Relaxed surfaces of Mg2Ir5AlB2 (P4/mbm)

Miller indices refer to the conventional cell with roughly a = 9.5 Å, c = 2.9 Å. A slab's termination, or an adsorbate's site, needn't be the most stable one. Unless it was free, the lattice is the bulk crystal's, which may come from another functional.

A (110) slab (4 Al, 8 B, 20 Ir and 8 Mg atoms), relaxed in RPBE:
40
Lattice="2.9454 0 0 0 13.4583 0 0 0 27.7783" pbc="T T F"
Al 0 13.299 7.388
Ir 1.473 11.401 8.179
Mg 0 3.539 8.266
B 0 9.864 8.256
Ir 1.473 8.448 8.389
Ir 1.473 1.081 8.997
Ir 1.473 5.9 9.113
B 0 5.142 10.443
B 0 1.726 10.51
Mg 0 12.47 10.529
Ir 1.473 3.406 10.551
Ir 1.473 10.078 10.577
Mg 0 7.736 10.727
Ir 1.473 0.993 11.934
Ir 1.473 5.733 12.015
B 0 10.121 12.135
Mg 0 3.395 12.905
Ir 1.473 11.554 12.935
Ir 1.473 8.682 12.988
Al 0 0.02 13.875
Al 0 6.749 13.903
Ir 1.473 1.953 14.79
Ir 1.473 4.825 14.843
Mg 0 10.124 14.873
B 0 3.392 15.643
Ir 1.473 7.722 15.844
Ir 1.473 12.462 15.763
Mg 0 1.006 17.051
Ir 1.473 3.349 17.201
Mg 0 5.741 17.249
Ir 1.473 10.135 17.227
B 0 8.455 17.268
B 0 11.871 17.335
Ir 1.473 12.63 18.665
Ir 1.473 7.81 18.781
Ir 1.473 1.719 19.389
B 0 3.135 19.522
Mg 0 10.268 19.512
Ir 1.473 4.672 19.599
Al 0 6.57 20.391

A (110) slab with CO added as an adsorbate (8 Al, 16 B, 1 C, 40 Ir, 16 Mg and 1 O atoms), relaxed in RPBE with the first 54 atoms held:
82
Lattice="5.8907 0 0 0 13.4583 0 0 0 27.7783" pbc="T T F"
Al 0 13.299 6.138
Al 2.945 13.299 6.138
Ir 1.473 11.401 6.929
Ir 4.418 11.401 6.929
Mg 0 3.539 7.016
Mg 2.945 3.539 7.016
B 0 9.864 7.006
B 2.945 9.864 7.006
Ir 1.473 8.448 7.139
Ir 4.418 8.448 7.139
Ir 1.473 1.081 7.747
Ir 4.418 1.081 7.747
Ir 1.473 5.9 7.863
Ir 4.418 5.9 7.863
B 0 5.142 9.193
B 2.945 5.142 9.193
B 0 1.726 9.26
B 2.945 1.726 9.26
Ir 1.473 3.406 9.301
Ir 4.418 3.406 9.301
Ir 1.473 10.078 9.327
Ir 4.418 10.078 9.327
Mg 0 12.47 9.279
Mg 2.945 12.47 9.279
Mg 0 7.736 9.477
Mg 2.945 7.736 9.477
Ir 1.473 0.993 10.684
Ir 4.418 0.993 10.684
Ir 1.473 5.733 10.765
Ir 4.418 5.733 10.765
B 0 10.121 10.885
B 2.945 10.121 10.885
Mg 0 3.395 11.655
Mg 2.945 3.395 11.655
Ir 1.473 8.682 11.738
Ir 4.418 8.682 11.738
Ir 1.473 11.554 11.685
Ir 4.418 11.554 11.685
Al 0 0.02 12.625
Al 2.945 0.02 12.625
Al 0 6.749 12.653
Al 2.945 6.749 12.653
Ir 1.473 1.953 13.54
Ir 4.418 1.953 13.54
Ir 1.473 4.825 13.593
Ir 4.418 4.825 13.593
Mg 0 10.124 13.623
Mg 2.945 10.124 13.623
B 0 3.392 14.393
B 2.945 3.392 14.393
Ir 1.473 12.462 14.513
Ir 4.418 12.462 14.513
Ir 1.473 7.722 14.594
Ir 4.418 7.722 14.594
Mg 0.016 1.002 15.827
Mg 2.929 1.002 15.827
Ir 4.418 3.344 15.96
Ir 1.473 3.353 15.953
Mg 2.949 5.741 15.995
Mg 5.887 5.741 15.995
B 0.001 8.439 16.012
B 2.944 8.439 16.012
Ir 1.473 10.145 15.992
Ir 4.418 10.127 15.977
B 2.967 11.845 16.038
B 5.869 11.845 16.038
Ir 4.418 12.619 17.392
Ir 1.473 7.815 17.533
Ir 4.418 7.822 17.546
Ir 1.473 12.529 17.497
Ir 4.418 1.71 18.147
B 2.979 3.191 18.06
B 5.857 3.191 18.06
Ir 1.473 1.778 18.263
Ir 1.473 4.691 18.324
Ir 4.418 4.729 18.338
Mg 2.947 10.201 18.263
Mg 5.89 10.201 18.263
Al 0.015 6.584 19.154
Al 2.931 6.584 19.154
C 1.473 13.363 19.276
O 1.473 13.308 20.466

A (110) slab with CO added as an adsorbate (8 Al, 16 B, 1 C, 40 Ir, 16 Mg and 1 O atoms), relaxed in RPBE with the first 54 atoms held:
82
Lattice="5.8907 0 0 0 13.4583 0 0 0 27.7783" pbc="T T F"
Al 0 13.299 6.138
Al 2.945 13.299 6.138
Ir 1.473 11.401 6.929
Ir 4.418 11.401 6.929
Mg 0 3.539 7.016
Mg 2.945 3.539 7.016
B 0 9.864 7.006
B 2.945 9.864 7.006
Ir 1.473 8.448 7.139
Ir 4.418 8.448 7.139
Ir 1.473 1.081 7.747
Ir 4.418 1.081 7.747
Ir 1.473 5.9 7.863
Ir 4.418 5.9 7.863
B 0 5.142 9.193
B 2.945 5.142 9.193
B 0 1.726 9.26
B 2.945 1.726 9.26
Ir 1.473 3.406 9.301
Ir 4.418 3.406 9.301
Ir 1.473 10.078 9.327
Ir 4.418 10.078 9.327
Mg 0 12.47 9.279
Mg 2.945 12.47 9.279
Mg 0 7.736 9.477
Mg 2.945 7.736 9.477
Ir 1.473 0.993 10.684
Ir 4.418 0.993 10.684
Ir 1.473 5.733 10.765
Ir 4.418 5.733 10.765
B 0 10.121 10.885
B 2.945 10.121 10.885
Mg 0 3.395 11.655
Mg 2.945 3.395 11.655
Ir 1.473 8.682 11.738
Ir 4.418 8.682 11.738
Ir 1.473 11.554 11.685
Ir 4.418 11.554 11.685
Al 0 0.02 12.625
Al 2.945 0.02 12.625
Al 0 6.749 12.653
Al 2.945 6.749 12.653
Ir 1.473 1.953 13.54
Ir 4.418 1.953 13.54
Ir 1.473 4.825 13.593
Ir 4.418 4.825 13.593
Mg 0 10.124 13.623
Mg 2.945 10.124 13.623
B 0 3.392 14.393
B 2.945 3.392 14.393
Ir 1.473 12.462 14.513
Ir 4.418 12.462 14.513
Ir 1.473 7.722 14.594
Ir 4.418 7.722 14.594
Mg 0.004 1.003 15.799
Mg 2.942 1.002 15.799
Ir 1.474 3.316 16.009
Ir 4.419 3.341 15.959
Mg 0.001 5.745 16.013
Mg 2.945 5.746 16.013
B 0.001 8.451 16.014
B 2.944 8.451 16.014
Ir 1.473 10.141 15.967
Ir 4.418 10.142 15.968
B 2.948 11.855 16.075
B 5.889 11.855 16.075
Ir 1.473 12.604 17.412
Ir 4.418 12.651 17.407
Ir 1.473 7.847 17.546
Ir 4.418 7.843 17.546
B 0.001 3.207 17.926
B 2.944 3.208 17.917
Ir 4.417 1.721 18.129
Mg 2.948 10.243 18.249
Mg 5.888 10.244 18.249
Ir 1.473 1.7 18.316
Ir 4.418 4.723 18.324
Ir 1.473 4.729 18.352
Al 0.002 6.592 19.149
Al 2.943 6.592 19.15
C 1.47 1.004 20.053
O 1.468 0.636 21.158

A (110) slab (8 Al, 16 B, 40 Ir and 16 Mg atoms), relaxed in RPBE with the first 54 atoms held:
80
Lattice="5.8907 0 0 0 13.4583 0 0 0 27.7783" pbc="T T F"
Al 0 13.299 6.138
Al 2.945 13.299 6.138
Ir 1.473 11.401 6.929
Ir 4.418 11.401 6.929
Mg 0 3.539 7.016
Mg 2.945 3.539 7.016
B 0 9.864 7.006
B 2.945 9.864 7.006
Ir 1.473 8.448 7.139
Ir 4.418 8.448 7.139
Ir 1.473 1.081 7.747
Ir 4.418 1.081 7.747
Ir 1.473 5.9 7.863
Ir 4.418 5.9 7.863
B 0 5.142 9.193
B 2.945 5.142 9.193
B 0 1.726 9.26
B 2.945 1.726 9.26
Ir 1.473 3.406 9.301
Ir 4.418 3.406 9.301
Ir 1.473 10.078 9.327
Ir 4.418 10.078 9.327
Mg 0 12.47 9.279
Mg 2.945 12.47 9.279
Mg 0 7.736 9.477
Mg 2.945 7.736 9.477
Ir 1.473 0.993 10.684
Ir 4.418 0.993 10.684
Ir 1.473 5.733 10.765
Ir 4.418 5.733 10.765
B 0 10.121 10.885
B 2.945 10.121 10.885
Mg 0 3.395 11.655
Mg 2.945 3.395 11.655
Ir 1.473 8.682 11.738
Ir 4.418 8.682 11.738
Ir 1.473 11.554 11.685
Ir 4.418 11.554 11.685
Al 0 0.02 12.625
Al 2.945 0.02 12.625
Al 0 6.749 12.653
Al 2.945 6.749 12.653
Ir 1.473 1.953 13.54
Ir 4.418 1.953 13.54
Ir 1.473 4.825 13.593
Ir 4.418 4.825 13.593
Mg 0 10.124 13.623
Mg 2.945 10.124 13.623
B 0 3.392 14.393
B 2.945 3.392 14.393
Ir 1.473 12.462 14.513
Ir 4.418 12.462 14.513
Ir 1.473 7.722 14.594
Ir 4.418 7.722 14.594
Mg 0 1.009 15.785
Mg 2.945 1.009 15.785
Ir 1.473 3.348 15.957
Ir 4.418 3.348 15.955
Mg 0 5.737 16.006
Mg 2.945 5.737 16.006
B 0 8.45 16.013
B 2.945 8.45 16.013
Ir 1.473 10.136 15.968
Ir 4.418 10.136 15.968
B 0.001 11.859 16.071
B 2.944 11.859 16.071
Ir 1.473 12.628 17.417
Ir 4.418 12.626 17.418
Ir 1.473 7.836 17.544
Ir 4.418 7.837 17.544
Ir 1.473 1.679 18.13
Ir 4.418 1.677 18.129
B 0.001 3.14 18.101
B 2.945 3.14 18.101
Mg 0 10.265 18.255
Mg 2.945 10.265 18.255
Ir 1.473 4.667 18.358
Ir 4.418 4.665 18.357
Al 2.946 6.564 19.123
Al 5.89 6.564 19.123
